Relaxed structures from a DFT study of SiF2 adsorbed on Ru(0001), with a full layer of H in fcc hollows

They can include metastable forms and reference structures, such as a clean host or a free molecule. Learned potentials proposed many of the starting structures, and made any amorphous part.

A slab (F2H16Ru64Si), relaxed in rev-vdW-DF2 with the first 32 atoms held:
83
Lattice="10.8452 0 0 -5.4226 9.3922 0 0 0 24.1272" pbc="T T F"
Ru 0 1.565 5.027
Ru 2.711 1.565 5.027
Ru 5.423 1.565 5.027
Ru 8.134 1.565 5.027
Ru -1.356 3.914 5.027
Ru 1.356 3.914 5.027
Ru 4.066 3.914 5.027
Ru 6.779 3.914 5.027
Ru -2.711 6.262 5.027
Ru 0 6.262 5.027
Ru 2.711 6.262 5.027
Ru 5.423 6.262 5.027
Ru -4.066 8.609 5.027
Ru -1.356 8.609 5.027
Ru 1.356 8.609 5.027
Ru 4.066 8.609 5.027
Ru 1.356 0.783 7.164
Ru 4.066 0.783 7.164
Ru 6.779 0.783 7.164
Ru 9.49 0.783 7.164
Ru 0 3.131 7.164
Ru 2.711 3.131 7.164
Ru 5.423 3.131 7.164
Ru 8.134 3.131 7.164
Ru -1.356 5.479 7.164
Ru 1.356 5.479 7.164
Ru 4.066 5.479 7.164
Ru 6.779 5.479 7.164
Ru -2.711 7.827 7.164
Ru 0 7.827 7.164
Ru 2.711 7.827 7.164
Ru 5.423 7.827 7.164
Ru 0.009 1.562 9.287
Ru 2.71 1.562 9.285
Ru 5.425 1.559 9.278
Ru 8.148 1.565 9.278
Ru -1.359 3.914 9.265
Ru 1.361 3.904 9.271
Ru 4.065 3.906 9.292
Ru 6.782 3.91 9.273
Ru -2.704 6.261 9.277
Ru 0.003 6.255 9.272
Ru 2.714 6.26 9.285
Ru 5.425 6.262 9.27
Ru -4.061 8.614 9.297
Ru -1.353 8.608 9.276
Ru 1.358 8.605 9.28
Ru 4.078 8.614 9.286
Ru 4.092 0.779 11.383
Ru 6.791 0.781 11.389
Ru 9.461 0.757 11.386
Ru 2.73 3.136 11.375
Ru 5.437 3.124 11.388
Ru 8.118 3.132 11.382
Ru -1.356 5.488 11.384
Ru 1.367 5.481 11.384
Ru 4.076 5.482 11.393
Ru 6.779 5.473 11.385
Ru -2.684 7.791 11.386
Ru 0.011 7.82 11.391
Ru 2.722 7.819 11.397
Ru 5.416 7.796 11.39
Ru 0.031 3.138 11.461
Ru 1.387 0.792 11.584
H 4.081 2.336 12.431
H 6.796 2.346 12.444
H -1.353 2.418 12.393
H -0.032 4.648 12.448
H 2.736 4.717 12.422
H 5.434 4.687 12.435
H 8.135 4.691 12.43
H -4.056 7.044 12.436
H -1.338 7.027 12.449
H 1.364 7.039 12.437
H -2.623 9.311 12.413
H 5.382 9.316 12.401
H 0.017 9.384 12.433
H 4.071 7.034 12.455
H 2.706 9.387 12.45
H 1.53 0.778 13.272
Si 0.846 2.331 13.481
F 1.982 3.005 14.402
F -0.211 1.855 14.598

A slab (F2H16Ru64Si), relaxed in vdW-DF2 with the first 32 atoms held:
83
Lattice="11.1785 0 0 -5.5893 9.6809 0 0 0 24.8688" pbc="T T F"
Ru 0 1.613 5.181
Ru 2.795 1.613 5.181
Ru 5.589 1.613 5.181
Ru 8.384 1.613 5.181
Ru -1.398 4.034 5.181
Ru 1.398 4.034 5.181
Ru 4.191 4.034 5.181
Ru 6.987 4.034 5.181
Ru -2.795 6.455 5.181
Ru 0 6.455 5.181
Ru 2.795 6.455 5.181
Ru 5.589 6.455 5.181
Ru -4.191 8.874 5.181
Ru -1.398 8.874 5.181
Ru 1.398 8.874 5.181
Ru 4.191 8.874 5.181
Ru 1.398 0.807 7.384
Ru 4.191 0.807 7.384
Ru 6.987 0.807 7.384
Ru 9.782 0.807 7.384
Ru 0 3.227 7.384
Ru 2.795 3.227 7.384
Ru 5.589 3.227 7.384
Ru 8.384 3.227 7.384
Ru -1.398 5.647 7.384
Ru 1.398 5.647 7.384
Ru 4.191 5.647 7.384
Ru 6.987 5.647 7.384
Ru -2.795 8.068 7.384
Ru 0 8.068 7.384
Ru 2.795 8.068 7.384
Ru 5.589 8.068 7.384
Ru 0.012 1.613 9.576
Ru 2.792 1.609 9.569
Ru 5.591 1.606 9.564
Ru 8.399 1.613 9.562
Ru -1.396 4.034 9.552
Ru 1.4 4.021 9.556
Ru 4.192 4.027 9.578
Ru 6.991 4.029 9.554
Ru 0.004 6.447 9.555
Ru -2.787 6.454 9.562
Ru 2.798 6.452 9.571
Ru 5.592 6.454 9.551
Ru -4.184 8.884 9.592
Ru -1.394 8.872 9.56
Ru 1.399 8.869 9.565
Ru 4.204 8.877 9.571
Ru 4.218 0.808 11.729
Ru 6.999 0.807 11.741
Ru 9.744 0.777 11.726
Ru 2.813 3.233 11.709
Ru 5.609 3.219 11.738
Ru 8.359 3.229 11.727
Ru 1.408 5.648 11.729
Ru 6.985 5.643 11.734
Ru -1.399 5.662 11.731
Ru 4.204 5.655 11.744
Ru -2.763 8.022 11.734
Ru 5.58 8.028 11.738
Ru 0.01 8.059 11.743
Ru 2.807 8.059 11.749
Ru 0.048 3.227 11.857
Ru 1.429 0.832 11.962
H -1.407 2.493 12.705
H 2.822 4.864 12.74
H -2.73 9.598 12.723
H 5.555 9.602 12.708
H 4.206 2.416 12.753
H 6.999 2.414 12.779
H -0.042 4.799 12.777
H 5.597 4.832 12.762
H 8.38 4.839 12.752
H -1.373 7.248 12.786
H -4.183 7.258 12.762
H 1.405 7.257 12.762
H 4.187 7.25 12.79
H 0.015 9.673 12.758
H 2.784 9.673 12.781
H 1.541 0.95 13.706
Si 0.831 2.426 13.939
F 1.967 3.146 14.846
F -0.25 1.953 15.052
